Relaxed point defects in MgBeSe2 (I-42d)

Each is one defect in a periodic cell, named by the atoms that it adds and removes. Nearby atoms may have rearranged, and its site needn't be the most stable one. Unless it was free, the lattice is the bulk crystal's, which may come from another functional.

One Se vacancy (Be12Mg12Se23, charge +2), relaxed in r2SCAN+rVV10:
47
Lattice="2.8162 -8.4486 -5.3304 2.8162 8.4486 -5.3304 8.4486 -2.8162 5.3304" pbc="T T T"
Mg 5.644 -2.835 -8.063
Mg 5.332 3.125 -7.679
Be 8.715 -0.369 -7.632
Se 4.206 -4.48 -6.672
Se 4.249 1.124 -6.679
Se 7.022 -1.2 -6.638
Be 5.915 -5.276 -5.677
Mg 2.834 -2.763 -5.352
Mg 8.465 -2.859 -5.254
Be 5.647 0.014 -5.296
Be 11.265 -0.01 -5.3
Mg 8.455 2.813 -5.282
Be 5.632 5.617 -5.306
Se 6.746 -4.286 -3.966
Se 12.369 -4.259 -3.959
Se 4.496 -1.403 -4.005
Se 10.125 -1.4 -3.988
Se 6.804 1.394 -3.993
Se 4.494 4.193 -4.03
Mg 8.485 -5.67 -2.682
Be 5.633 -2.777 -2.68
Be 11.234 -2.81 -2.663
Mg 2.822 0.016 -2.713
Be 5.677 2.817 -2.697
Mg 8.467 0.007 -2.644
Se 1.469 -1.677 -1.359
Se 4.237 1.67 -1.368
Se 9.847 -9.57 -1.34
Se 7.039 -7.291 -1.313
Se 9.833 -3.967 -1.35
Se 4.281 -3.935 -1.298
Se 7.034 -1.659 -1.344
Se 9.89 1.675 -1.328
Se 7.041 3.984 -1.338
Mg 10.937 5.328 -0.326
Be 8.427 -2.824 -0.024
Mg 5.668 0.027 -0.02
Mg 11.23 -0.042 0.014
Be 8.439 2.794 -0.019
Se 9.59 -6.987 1.277
Se 7.289 -4.196 1.348
Se 9.578 -1.434 1.322
Se 3.917 -1.322 1.298
Se 7.314 1.391 1.32
Be 8.437 -5.618 2.641
Mg 5.581 -2.783 2.609
Be 8.458 -0.03 2.62

One Se vacancy (Be12Mg12Se23, charge -2), relaxed in r2SCAN+rVV10:
47
Lattice="2.8162 -8.4486 -5.3304 2.8162 8.4486 -5.3304 8.4486 -2.8162 5.3304" pbc="T T T"
Mg 5.529 -2.828 -7.919
Se 4.142 -4.501 -6.662
Se 6.932 -1.139 -6.679
Se 4.206 1.166 -6.703
Mg 8.352 -2.757 -5.396
Be 5.549 -0.073 -5.365
Be 5.591 5.605 -5.374
Be 11.298 -0.014 -5.278
Mg 8.415 2.814 -5.319
Mg 3.122 -8.172 -4.98
Be 6.228 -6.259 -4.699
Se 6.744 -4.176 -4.001
Se 12.45 -4.171 -4.047
Se 4.374 -1.433 -3.991
Se 10.069 -1.43 -3.994
Se 6.734 1.398 -4.013
Se 4.426 4.244 -4.006
Be 6.257 -7.843 -3.3
Mg 3.093 -5.932 -2.966
Mg 8.318 -5.718 -2.743
Be 11.246 -2.848 -2.678
Mg 2.743 0.008 -2.697
Mg 8.391 -0.01 -2.674
Be 5.605 2.834 -2.706
Be 5.561 -2.822 -2.648
Be 11.278 2.827 -2.636
Mg 8.481 5.65 -2.608
Se 4.16 -4.06 -1.397
Se 9.782 -3.997 -1.383
Se 4.186 1.667 -1.429
Se 9.823 1.675 -1.355
Se 9.891 -9.613 -1.285
Se 1.367 -1.58 -1.255
Se 6.944 -1.625 -1.31
Se 7.002 3.99 -1.339
Se 7.038 -7.307 -1.235
Mg 11.192 -5.68 -0.064
Be 8.404 -2.811 -0.052
Mg 11.261 0 -0.043
Be 8.453 2.866 -0.006
Mg 5.491 0.101 0.066
Se 7.288 -4.227 1.335
Se 3.954 -1.494 1.336
Se 9.554 -1.391 1.281
Se 7.292 1.446 1.293
Se 9.641 -7.083 1.42
Be 8.412 0.062 2.673

One Se vacancy (Be12Mg12Se23, charge -1, atomic moments summing to 0.4 μB), relaxed in r2SCAN+rVV10:
47
Lattice="2.8162 -8.4486 -5.3304 2.8162 8.4486 -5.3304 8.4486 -2.8162 5.3304" pbc="T T T"
Mg 5.578 -2.874 -7.87
Se 7.006 -1.058 -6.775
Se 4.222 1.195 -6.697
Se 4.254 -4.642 -6.492
Mg 8.367 -2.74 -5.415
Be 5.61 -0.013 -5.394
Mg 3.003 -8.243 -4.997
Be 5.732 -6.003 -4.972
Se 6.792 -4.227 -4
Se 12.444 -4.243 -3.973
Se 4.47 -1.422 -4.015
Se 10.083 -1.421 -4.024
Se 6.767 1.412 -4.013
Se 4.451 4.236 -3.978
Be 5.736 -7.919 -3.226
Mg 2.999 -5.905 -2.982
Mg 8.469 -5.593 -2.662
Be 5.607 -2.852 -2.671
Be 11.282 -2.822 -2.673
Mg 2.816 -0.024 -2.657
Mg 8.435 0.002 -2.689
Be 5.616 2.816 -2.665
Mg 8.408 5.67 -2.651
Be 11.241 2.843 -2.642
Se 7.013 -7.258 -1.413
Se 4.141 -4.047 -1.436
Se 9.864 -9.639 -1.292
Se 9.885 -3.961 -1.304
Se 7.044 -1.687 -1.35
Se 1.342 -1.585 -1.266
Se 4.242 1.617 -1.313
Se 9.826 1.674 -1.332
Se 7.015 3.984 -1.318
Be 2.77 -2.823 -0.056
Be 8.432 -8.442 -0.022
Mg 11.255 -5.697 0.012
Mg 5.603 -5.624 -0.047
Be 8.448 -2.821 0.009
Mg 5.671 -0.012 0.005
Mg 11.271 0.014 -0.022
Be 8.447 2.833 0.028
Se 7.255 -4.216 1.327
Se 3.927 -1.375 1.264
Se 9.611 -1.406 1.337
Se 9.583 -7.063 1.367
Se 7.319 1.401 1.376
Be 8.466 -0.028 2.741

One Se vacancy (Be12Mg12Se23, charge -3, atomic moments summing to 0.3 μB), loosely relaxed in r2SCAN+rVV10:
47
Lattice="2.8162 -8.4486 -5.3304 2.8162 8.4486 -5.3304 8.4486 -2.8162 5.3304" pbc="T T T"
Mg 5.52 -2.829 -7.911
Se 6.921 -1.157 -6.655
Se 4.183 1.149 -6.659
Se 4.144 -4.506 -6.648
Mg 8.366 -2.755 -5.374
Mg 8.403 2.805 -5.353
Be 5.573 5.619 -5.388
Be 5.531 -0.085 -5.347
Be 11.33 -0.009 -5.272
Mg 3.076 -8.102 -4.947
Be 6.342 -6.25 -4.67
Se 12.447 -4.177 -4.046
Se 6.762 -4.147 -3.974
Se 4.36 -1.445 -3.978
Se 10.091 -1.428 -3.977
Se 6.728 1.398 -4.019
Se 4.418 4.25 -4.009
Be 6.322 -7.787 -3.305
Mg 3.106 -6.008 -3.013
Mg 8.308 -5.822 -2.831
Be 11.246 -2.866 -2.659
Mg 2.745 0.009 -2.682
Mg 8.386 -0.013 -2.673
Be 5.605 2.833 -2.709
Be 5.551 -2.822 -2.634
Se 4.189 1.68 -1.454
Se 4.135 -4.071 -1.408
Se 9.751 -4.031 -1.407
Se 9.837 1.675 -1.372
Se 9.872 -9.61 -1.335
Se 6.917 -1.597 -1.29
Se 7.014 3.997 -1.342
Se 7.043 -7.32 -1.2
Se 1.334 -1.555 -1.243
Mg 11.176 -5.684 -0.066
Be 8.381 -2.822 -0.074
Mg 11.251 -0.009 -0.023
Be 8.484 2.867 -0.014
Mg 5.469 0.199 0.152
Se 7.262 -4.229 1.321
Se 3.929 -1.48 1.311
Se 9.549 -1.42 1.276
Se 7.396 1.426 1.274
Se 9.645 -7.069 1.435
Be 8.465 -5.601 2.678
Mg 5.635 -2.779 2.677
Be 8.441 0.041 2.667

One Mg vacancy (Be12Mg11Se24, charge -2), relaxed in r2SCAN+rVV10:
47
Lattice="2.8162 -8.4486 -5.3304 2.8162 8.4486 -5.3304 8.4486 -2.8162 5.3304" pbc="T T T"
Mg 5.591 -2.729 -8.118
Se 4.27 -4.437 -6.686
Se 7.029 -1.138 -6.691
Se 4.22 1.149 -6.689
Mg 8.449 -2.797 -5.373
Be 5.618 -5.667 -5.305
Mg 2.829 -2.825 -5.329
Be 5.615 -0.006 -5.35
Mg 2.82 2.797 -5.332
Se 4.49 -7.119 -4.115
Se 12.421 -4.158 -4.092
Se 6.801 -4.201 -4.012
Se 4.456 -1.38 -3.968
Se 10.097 -1.398 -4.012
Se 6.792 1.404 -4.013
Se 4.481 4.203 -3.999
Mg 2.864 -5.743 -2.805
Be 5.623 -8.408 -2.746
Mg 8.446 -5.63 -2.67
Be 11.286 -2.873 -2.733
Be 5.619 -2.829 -2.671
Mg 8.451 -0.002 -2.664
Be 5.632 2.809 -2.669
Mg 2.717 -0.04 -2.546
Se 4.211 -4.019 -1.378
Se 7.038 -7.288 -1.346
Se 9.854 -3.967 -1.328
Se 7.034 -1.667 -1.326
Se 9.846 1.649 -1.318
Se 4.242 1.65 -1.336
Se 7.041 3.968 -1.346
Se 9.94 -9.605 -1.24
Se 1.349 -1.659 -1.229
Be 8.498 -8.461 -0.059
Be 2.787 -2.826 -0.062
Mg 5.646 -5.62 -0.011
Be 8.449 -2.83 0.022
Mg 5.614 -0.017 0.036
Be 8.457 2.852 0.052
Se 9.608 -7.042 1.336
Se 9.597 -1.41 1.348
Se 7.286 1.401 1.34
Se 7.308 -4.239 1.356
Se 4.001 -1.477 1.353
Be 8.522 -5.624 2.733
Be 8.406 -0.012 2.732
Mg 5.738 -2.772 2.777

One Be vacancy (Be11Mg12Se24, charge -2), relaxed in r2SCAN+rVV10:
47
Lattice="2.8162 -8.4486 -5.3304 2.8162 8.4486 -5.3304 8.4486 -2.8162 5.3304" pbc="T T T"
Mg 5.636 -0.007 -10.637
Mg 5.677 -2.753 -7.98
Be 8.464 -0.072 -8.027
Mg 5.581 2.743 -7.95
Se 4.221 -4.454 -6.683
Se 7.082 -1.121 -6.74
Se 4.152 1.145 -6.695
Mg 8.371 -2.743 -5.39
Mg 2.853 2.784 -5.369
Be 5.623 -5.625 -5.346
Mg 2.853 -2.786 -5.273
Be 11.244 0.012 -5.337
Mg 8.416 2.743 -5.26
Be 5.639 5.592 -5.337
Se 4.49 -7.036 -4.017
Se 6.785 -4.231 -4.01
Se 12.396 -4.21 -3.993
Se 4.489 -1.476 -3.95
Se 10.059 -1.382 -4.035
Se 4.477 4.227 -3.992
Se 6.776 1.442 -3.936
Mg 8.449 -5.619 -2.678
Be 5.554 -2.855 -2.662
Be 11.238 -2.728 -2.67
Mg 2.879 -0.049 -2.705
Mg 8.403 0.045 -2.687
Be 5.705 2.83 -2.666
Be 11.271 2.804 -2.653
Mg 8.446 5.63 -2.667
Se 7.055 -7.288 -1.361
Se 9.863 -9.602 -1.329
Se 4.22 -4.044 -1.299
Se 9.853 -3.978 -1.334
Se 1.412 -1.661 -1.321
Se 7.059 -1.698 -1.34
Se 4.218 1.684 -1.34
Se 9.862 1.668 -1.31
Se 7.04 4.02 -1.283
Mg 5.66 0.008 -0.076
Be 8.455 -2.831 0.002
Be 8.458 2.839 -0.003
Se 9.602 -7.046 1.329
Se 7.298 -4.237 1.344
Se 4.027 -1.414 1.264
Se 9.613 -1.418 1.343
Se 7.299 1.404 1.318
Be 8.463 -0.002 2.659

One Be vacancy (Be11Mg12Se24, charge -1, atomic moments summing to 0.6 μB), relaxed in r2SCAN+rVV10:
47
Lattice="2.8162 -8.4486 -5.3304 2.8162 8.4486 -5.3304 8.4486 -2.8162 5.3304" pbc="T T T"
Mg 5.635 -0.001 -10.653
Mg 5.635 -2.775 -8.014
Mg 5.643 2.766 -7.979
Se 7.052 -1.098 -6.777
Se 4.22 -4.45 -6.681
Se 4.171 1.119 -6.747
Be 5.628 -5.613 -5.351
Mg 8.375 -2.733 -5.365
Mg 2.844 -2.791 -5.282
Mg 2.852 2.764 -5.321
Mg 8.427 2.751 -5.264
Be 5.639 5.597 -5.333
Se 4.502 -7.034 -4.031
Se 6.781 -4.211 -4.014
Se 12.387 -4.219 -4.023
Se 10.076 -1.374 -4.013
Se 6.768 1.419 -3.951
Se 4.487 4.217 -3.986
Se 4.47 -1.432 -3.945
Be 5.661 -8.481 -2.714
Mg 8.443 -5.624 -2.687
Be 5.596 -2.825 -2.657
Be 11.222 -2.805 -2.694
Mg 2.848 -0.032 -2.661
Mg 8.412 0.047 -2.663
Be 5.683 2.813 -2.654
Be 11.273 2.798 -2.644
Se 7.051 -7.285 -1.353
Se 9.863 -9.596 -1.332
Se 4.235 -4.014 -1.31
Se 9.846 -3.988 -1.334
Se 1.408 -1.674 -1.311
Se 7.058 -1.685 -1.328
Se 9.876 1.65 -1.3
Se 4.219 1.689 -1.331
Se 7.031 4.016 -1.299
Mg 5.651 0.011 -0.051
Be 8.441 -8.438 -0.008
Be 8.454 -2.833 0.006
Be 8.445 2.822 -0.01
Se 9.606 -7.056 1.346
Se 7.307 -4.244 1.345
Se 4.014 -1.422 1.283
Se 7.298 1.405 1.321
Se 9.606 -1.426 1.352
Mg 5.642 -2.82 2.663
Be 8.46 0.004 2.662

One interstitial Se atom (Be12Mg12Se25, charge -2), loosely relaxed in r2SCAN+rVV10:
49
Lattice="2.8162 -8.4486 -5.3304 2.8162 8.4486 -5.3304 8.4486 -2.8162 5.3304" pbc="T T T"
Mg 5.888 -2.51 -8.247
Be 8.586 -0.229 -7.911
Se 4.265 1.323 -6.699
Se 7.104 -1.2 -6.52
Mg 2.932 -8.213 -5.44
Se 3.792 -4.849 -5.35
Be 5.612 0.106 -5.38
Mg 8.527 -2.914 -5.305
Mg 2.746 2.913 -5.182
Be 5.675 -5.737 -5.057
Se 4.647 4.351 -4.203
Se 12.513 -3.982 -4.108
Se 10.114 -1.386 -3.996
Se 4.475 -1.275 -4.019
Se 6.764 1.453 -3.997
Se 6.897 -4.263 -3.918
Se 4.653 -7.337 -3.786
Mg 2.902 -5.539 -3.016
Be 5.646 -2.8 -2.792
Mg 2.715 0.101 -2.77
Mg 8.499 -5.736 -2.652
Be 11.356 -2.72 -2.669
Mg 8.463 0.055 -2.682
Be 11.12 2.877 -2.661
Be 5.626 2.999 -2.738
Mg 8.405 5.581 -2.695
Se 9.804 -9.569 -1.458
Se 9.921 -4.021 -1.457
Se 4.246 -3.934 -1.503
Se 7.026 -1.668 -1.463
Se 4.059 1.82 -1.472
Se 1.391 -1.584 -1.411
Se 7.008 3.99 -1.395
Se 7.048 -7.345 -1.321
Se 9.818 1.702 -1.309
Mg 5.486 0.047 -0.324
Be 8.352 -2.996 -0.196
Be 2.934 -2.756 -0.166
Mg 5.532 -5.657 -0.13
Be 8.443 -8.42 0.006
Mg 11.166 -5.517 0.157
Be 9.066 2.337 0.697
Se 9.432 -1.63 1.066
Se 7.068 1.373 1.086
Se 7.168 -4.27 1.22
Se 4.091 -1.424 1.21
Se 9.382 -6.937 1.381
Be 8.248 -0.099 2.282
Se 10.034 1.188 2.322

One interstitial Se atom (Be12Mg12Se25, charge -1, atomic moments summing to 0.6 μB), loosely relaxed in r2SCAN+rVV10:
49
Lattice="2.8162 -8.4486 -5.3304 2.8162 8.4486 -5.3304 8.4486 -2.8162 5.3304" pbc="T T T"
Mg 5.911 -2.483 -8.285
Be 8.53 -0.137 -7.924
Se 4.257 1.264 -6.659
Se 7.102 -1.17 -6.539
Se 3.864 -4.771 -5.623
Mg 8.361 2.794 -5.423
Mg 8.538 -2.882 -5.319
Be 5.637 0.085 -5.346
Mg 2.798 2.853 -5.184
Be 5.723 -5.701 -5.106
Mg 2.714 -2.656 -5.133
Se 4.653 4.33 -4.184
Se 12.497 -3.984 -4.101
Se 10.12 -1.374 -3.979
Se 4.498 -1.29 -3.985
Se 6.781 1.442 -3.975
Se 4.578 -7.224 -3.853
Se 6.894 -4.239 -3.941
Mg 2.834 -5.59 -2.871
Se 1.552 4.023 -2.937
Be 5.657 -2.808 -2.767
Mg 2.728 0.098 -2.766
Mg 8.483 -5.73 -2.674
Be 11.337 -2.734 -2.663
Be 5.644 2.979 -2.715
Mg 8.383 5.589 -2.737
Mg 8.472 0.048 -2.642
Be 11.163 2.85 -2.64
Se 9.79 -9.576 -1.481
Se 4.239 -3.951 -1.491
Se 9.916 -4.039 -1.457
Se 4.076 1.812 -1.465
Se 7.033 -1.693 -1.441
Se 1.399 -1.595 -1.417
Se 7.022 4.001 -1.39
Se 7.039 -7.323 -1.325
Se 9.874 1.666 -1.258
Mg 5.481 0.014 -0.327
Be 8.369 -3.005 -0.187
Be 2.908 -2.749 -0.161
Be 8.437 -8.445 -0.021
Be 8.999 2.393 0.682
Se 9.449 -1.627 1.072
Se 7.052 1.356 1.079
Se 7.205 -4.288 1.248
Se 4.025 -1.379 1.217
Se 9.444 -6.991 1.376
Be 8.21 -0.133 2.238
Mg 8.522 -2.624 5.18

One interstitial Mg atom (Be12Mg13Se24, charge +2), relaxed in r2SCAN+rVV10:
49
Lattice="2.8162 -8.4486 -5.3304 2.8162 8.4486 -5.3304 8.4486 -2.8162 5.3304" pbc="T T T"
Mg 5.819 -2.597 -7.683
Se 4.434 1.013 -6.826
Se 4.21 -4.437 -6.691
Se 7.262 -1.033 -6.507
Be 5.67 -5.647 -5.345
Be 5.715 0.017 -5.28
Mg 8.525 -2.815 -5.209
Se 4.535 -7.042 -4.026
Se 12.451 -4.337 -4.01
Se 6.76 -4.208 -4.009
Se 4.5 -1.379 -4.019
Se 6.767 1.509 -4.004
Se 4.274 4.246 -4.041
Se 10.192 -1.392 -3.935
Be 5.731 -8.384 -2.668
Mg 2.921 -5.597 -2.729
Be 11.3 -2.863 -2.672
Be 5.607 -2.8 -2.667
Mg 2.834 0.043 -2.706
Mg 8.392 0.001 -2.741
Be 5.545 2.839 -2.696
Mg 8.437 -5.561 -2.644
Se 1.415 -1.619 -1.384
Se 7.039 -1.646 -1.368
Se 9.834 1.663 -1.363
Se 6.971 4.039 -1.403
Se 9.835 -9.642 -1.284
Se 7.109 -7.248 -1.317
Se 4.205 -3.934 -1.314
Se 9.884 -3.925 -1.332
Se 4.222 1.684 -1.349
Mg 11.441 -0.184 -0.396
Be 8.439 -2.773 -0.057
Mg 5.575 -0.046 -0.054
Be 8.301 2.884 -0.143
Be 8.466 -8.42 0.026
Mg 5.659 -5.583 -0.02
Mg 11.236 -5.585 0.036
Be 2.758 -2.78 -0.034
Mg 0.043 -0.014 0.013
Se 7.338 -4.177 1.31
Se 3.932 -1.418 1.326
Se 9.646 -1.29 1.254
Se 7.247 1.406 1.308
Mg 9.92 1.417 1.302
Se 9.619 -7.033 1.361
Be 8.487 -5.572 2.628
Mg 5.636 -2.797 2.609
Be 8.332 -0.084 2.734

One interstitial Mg atom (Be12Mg13Se24, charge +1, atomic moments summing to 0.3 μB), loosely relaxed in r2SCAN+rVV10:
49
Lattice="2.8162 -8.4486 -5.3304 2.8162 8.4486 -5.3304 8.4486 -2.8162 5.3304" pbc="T T T"
Mg 5.813 -2.638 -7.741
Se 4.44 1.03 -6.811
Se 4.205 -4.444 -6.652
Se 7.236 -1.058 -6.525
Be 5.653 -5.636 -5.329
Mg 2.8 -2.776 -5.283
Be 5.72 0.015 -5.284
Mg 2.847 8.431 -5.314
Mg 8.52 -2.808 -5.213
Se 4.534 -7.057 -4.019
Se 12.437 -4.296 -3.993
Se 6.771 -4.204 -3.998
Se 4.504 -1.37 -4.009
Se 6.77 1.499 -3.997
Se 4.341 4.223 -4.048
Se 10.191 -1.391 -3.938
Mg 2.913 -5.584 -2.755
Mg 8.405 0.001 -2.753
Be 5.714 -8.41 -2.669
Be 5.615 -2.795 -2.667
Be 11.312 -2.84 -2.671
Mg 2.829 0.038 -2.692
Be 5.566 2.85 -2.702
Mg 8.44 -5.561 -2.636
Se 1.405 -1.632 -1.381
Se 7.041 -1.637 -1.361
Se 9.826 1.671 -1.384
Se 6.977 4.046 -1.389
Se 9.836 -9.64 -1.29
Se 7.096 -7.256 -1.328
Se 4.21 -3.937 -1.323
Se 9.894 -3.925 -1.328
Se 4.22 1.698 -1.346
Mg 11.428 -0.163 -0.394
Be 8.443 -2.776 -0.054
Be 8.33 2.891 -0.134
Be 8.451 -8.423 0.02
Mg 5.651 -5.597 -0.016
Be 2.768 -2.799 -0.029
Mg 5.582 -0.024 -0.049
Se 9.6 -7.027 1.348
Se 7.321 -4.174 1.305
Se 3.94 -1.413 1.315
Se 9.652 -1.316 1.254
Se 7.238 1.42 1.318
Mg 9.912 1.412 1.299
Be 8.453 -5.586 2.62
Mg 5.63 -2.792 2.611
Be 8.357 -0.079 2.735

Se in place of one Mg atom (Be12Mg11Se25, charge +2), relaxed in r2SCAN+rVV10:
48
Lattice="2.8162 -8.4486 -5.3304 2.8162 8.4486 -5.3304 8.4486 -2.8162 5.3304" pbc="T T T"
Mg 5.691 -2.867 -7.97
Mg 5.535 2.843 -7.965
Be 8.463 -0.112 -7.95
Se 4.204 -4.484 -6.687
Se 4.213 1.135 -6.663
Se 7.026 -1.176 -6.649
Be 5.647 -5.607 -5.443
Mg 8.404 -2.864 -5.306
Be 5.618 -0.015 -5.328
Be 11.18 0.031 -5.274
Mg 8.418 2.805 -5.341
Be 5.669 5.575 -5.255
Se 4.471 -7.036 -3.987
Se 6.707 -4.289 -3.982
Se 12.389 -4.271 -3.985
Se 4.467 -1.429 -4.014
Se 10.087 -1.427 -4.012
Se 6.769 1.393 -4.016
Se 4.474 4.193 -4.01
Mg 8.439 -5.637 -2.686
Be 5.596 -2.818 -2.674
Mg 2.856 0.044 -2.73
Mg 8.414 -0.019 -2.687
Be 5.633 2.79 -2.69
Be 11.176 2.79 -2.72
Mg 8.403 5.575 -2.708
Be 11.225 -2.747 -2.639
Se 9.763 -9.512 -1.395
Se 7.023 -7.308 -1.372
Se 4.179 -3.964 -1.356
Se 9.853 -3.976 -1.374
Se 1.463 -1.723 -1.362
Se 7.024 -1.687 -1.357
Se 9.847 1.646 -1.363
Se 4.229 1.656 -1.343
Se 7.01 3.958 -1.341
Be 8.415 2.765 -0.119
Mg 11.254 -5.622 -0.025
Be 8.429 -2.825 -0.039
Mg 5.654 -0.004 -0.027
Mg 11.243 -0.016 -0.011
Se 9.577 -7.019 1.311
Se 7.282 -4.227 1.302
Se 3.97 -1.406 1.318
Se 9.58 -1.432 1.313
Se 7.321 1.428 1.326
Be 8.503 0.014 2.603
Se 8.441 -2.834 5.292

Se in place of one Mg atom (Be12Mg11Se25, charge -2), loosely relaxed in r2SCAN+rVV10:
48
Lattice="2.8162 -8.4486 -5.3304 2.8162 8.4486 -5.3304 8.4486 -2.8162 5.3304" pbc="T T T"
Mg 5.596 -2.778 -8.016
Se 4.234 -4.478 -6.651
Se 4.223 1.13 -6.666
Se 7.016 -1.154 -6.632
Mg 8.469 -2.796 -5.36
Be 5.638 -5.673 -5.26
Mg 2.82 -2.804 -5.321
Be 5.566 -0.041 -5.285
Be 11.22 0.069 -5.281
Mg 8.402 2.769 -5.326
Be 5.71 5.492 -5.227
Se 4.615 -7.102 -3.967
Se 6.768 -4.15 -4.015
Se 10.11 -1.406 -3.981
Se 6.759 1.371 -3.963
Se 12.357 -4.269 -3.935
Se 4.336 -1.321 -3.904
Se 4.46 4.156 -3.927
Be 5.67 -8.492 -2.672
Mg 2.898 -5.794 -2.746
Mg 8.383 -5.601 -2.665
Be 11.271 -2.888 -2.674
Be 5.543 -2.789 -2.683
Be 11.324 2.725 -2.684
Mg 8.432 -0.022 -2.626
Be 5.612 2.765 -2.614
Mg 2.355 0.142 -2.434
Se 9.659 -9.23 -1.522
Se 1.563 -1.998 -1.351
Se 9.83 1.688 -1.352
Se 7.052 3.984 -1.354
Se 7.01 -7.276 -1.306
Se 4.225 -4.065 -1.349
Se 9.825 -3.968 -1.328
Se 6.969 -1.672 -1.337
Se 4.179 1.623 -1.313
Mg 11.293 0.034 -0.075
Be 8.412 -2.819 -0.04
Be 8.428 2.882 0.037
Mg 5.532 -0.071 0.056
Se 7.362 -4.356 1.21
Se 9.527 -1.276 1.181
Se 7.2 1.48 1.244
Se 9.659 -7.122 1.341
Se 4.048 -1.586 1.448
Be 8.412 0.157 2.573
Mg 5.998 -2.956 2.832
Se 8.371 -2.76 4.188

Se in place of one Mg atom (Be12Mg11Se25, charge -4), loosely relaxed in r2SCAN+rVV10:
48
Lattice="2.8162 -8.4486 -5.3304 2.8162 8.4486 -5.3304 8.4486 -2.8162 5.3304" pbc="T T T"
Mg 5.408 -2.462 -8.474
Se 7.031 -1.098 -6.851
Se 4.264 1.146 -6.862
Se 4.452 -4.31 -6.725
Mg 8.45 -2.719 -5.482
Be 5.667 0.026 -5.494
Be 5.842 -5.541 -5.402
Mg 2.89 2.734 -5.417
Se 13.307 -3.285 -4.794
Se 4.865 -6.989 -4.162
Se 10.145 -1.303 -4.15
Se 4.563 -1.369 -4.075
Se 6.87 1.416 -4.078
Se 4.477 4.223 -4.056
Se 6.976 -4.13 -4.027
Mg 2.45 -6.502 -3.922
Be 11.724 -2.786 -3.336
Se 11.175 -4.849 -3.234
Be 5.762 -8.382 -2.753
Be 5.678 2.813 -2.766
Be 5.683 -2.844 -2.682
Mg 2.806 -0.024 -2.738
Mg 8.708 -5.52 -2.641
Mg 8.487 0.004 -2.623
Mg 8.933 5.586 -1.74
Se 4.3 1.649 -1.467
Se 7.028 -7.068 -1.363
Se 4.288 -4.018 -1.436
Se 1.645 -1.67 -1.306
Se 7.029 -1.654 -1.331
Se 7.015 3.919 -1.305
Se 9.977 -9.075 -1.193
Se 9.862 1.678 -1.217
Se 9.548 -3.895 -0.834
Mg 11.262 -5.576 -0.079
Mg 5.353 -0.238 -0.08
Be 8.406 -8.1 -0.032
Mg 5.694 -5.43 0.049
Be 2.987 -2.878 -0.036
Be 8.169 2.619 0.117
Be 8.255 -2.738 0.333
Se 7.046 1.048 1.172
Se 9.648 -6.982 1.438
Se 9.608 -1.296 1.42
Se 4.127 -1.612 1.593
Se 7.211 -4.14 1.709
Be 8.52 0.211 2.672
Be 8.599 -5.575 2.832

Se in place of one Mg atom (Be12Mg11Se25, charge +1, atomic moments summing to 0.6 μB), relaxed in r2SCAN+rVV10:
48
Lattice="2.8162 -8.4486 -5.3304 2.8162 8.4486 -5.3304 8.4486 -2.8162 5.3304" pbc="T T T"
Mg 5.628 -2.824 -8.025
Be 8.472 -0.037 -7.976
Mg 5.575 2.809 -8.016
Se 4.215 -4.47 -6.688
Se 7.011 -1.15 -6.697
Se 4.199 1.135 -6.699
Be 5.668 -5.573 -5.424
Mg 8.42 -2.815 -5.36
Be 5.606 -0.01 -5.358
Be 11.228 0.022 -5.317
Mg 8.426 2.812 -5.328
Be 5.684 5.554 -5.287
Se 3.064 8.143 -5.124
Se 4.581 -6.962 -3.985
Se 12.25 -4.341 -3.975
Se 6.762 -4.219 -4.014
Se 4.459 -1.414 -4.016
Se 10.081 -1.405 -4.022
Se 6.752 1.398 -4.031
Se 4.452 4.2 -4.028
Mg 8.427 -5.628 -2.691
Be 5.61 -2.814 -2.686
Be 11.199 -2.782 -2.673
Mg 8.402 -0.014 -2.697
Mg 2.833 0.066 -2.734
Be 5.612 2.8 -2.704
Be 11.165 2.784 -2.722
Mg 8.451 5.628 -2.629
Se 4.207 -3.992 -1.37
Se 9.829 -3.97 -1.352
Se 1.5 -1.754 -1.394
Se 7.016 -1.677 -1.353
Se 9.818 1.654 -1.36
Se 6.995 3.961 -1.366
Se 9.804 -9.518 -1.347
Se 7.028 -7.286 -1.345
Se 4.229 1.661 -1.349
Be 8.35 2.751 -0.086
Mg 11.252 -5.625 -0.031
Be 8.419 -2.82 -0.023
Mg 5.612 -0.028 -0.015
Mg 11.23 -0.018 -0.035
Se 9.581 -7.015 1.326
Se 7.271 -4.211 1.328
Se 3.961 -1.433 1.336
Se 9.564 -1.412 1.314
Se 7.261 1.385 1.324
Be 8.448 0.004 2.654

Se in place of one Mg atom (Be12Mg11Se25, charge -1, atomic moments summing to 0.6 μB), relaxed in r2SCAN+rVV10:
48
Lattice="2.8162 -8.4486 -5.3304 2.8162 8.4486 -5.3304 8.4486 -2.8162 5.3304" pbc="T T T"
Mg 5.661 2.692 -8.056
Mg 5.602 -2.764 -8.021
Be 8.427 -0.025 -8.016
Se 4.23 -4.466 -6.663
Se 7.014 -1.145 -6.637
Se 4.207 1.144 -6.646
Be 5.602 -5.674 -5.287
Mg 2.815 -2.808 -5.327
Mg 8.433 -2.806 -5.341
Be 5.587 -0.021 -5.298
Be 11.171 0.052 -5.301
Mg 8.426 2.784 -5.298
Be 5.709 5.49 -5.24
Se 4.507 -7.107 -4.014
Se 6.749 -4.194 -4.008
Se 12.395 -4.202 -3.974
Se 10.085 -1.403 -3.985
Se 6.763 1.382 -3.961
Se 4.396 -1.361 -3.934
Se 4.462 4.174 -3.933
Mg 8.405 -5.605 -2.674
Be 5.576 -2.815 -2.664
Be 11.27 -2.846 -2.673
Be 11.303 2.699 -2.69
Mg 8.422 -0.019 -2.622
Be 5.616 2.777 -2.618
Mg 8.607 5.559 -2.568
Mg 2.619 0.049 -2.538
Se 9.667 -9.297 -1.497
Se 1.589 -1.986 -1.411
Se 6.99 -7.267 -1.343
Se 4.229 -4.065 -1.344
Se 9.835 -3.972 -1.333
Se 6.989 -1.679 -1.315
Se 4.203 1.637 -1.294
Se 9.839 1.672 -1.331
Se 7.035 3.978 -1.329
Be 8.431 -2.824 -0.02
Mg 11.269 0.013 -0.018
Be 8.455 2.887 0.025
Mg 5.58 -0.043 0.054
Se 9.622 -7.113 1.305
Se 7.352 -4.294 1.296
Se 9.549 -1.351 1.279
Se 7.253 1.477 1.272
Se 3.997 -1.52 1.397
Be 8.428 0.132 2.603
Se 8.411 -2.823 4.27
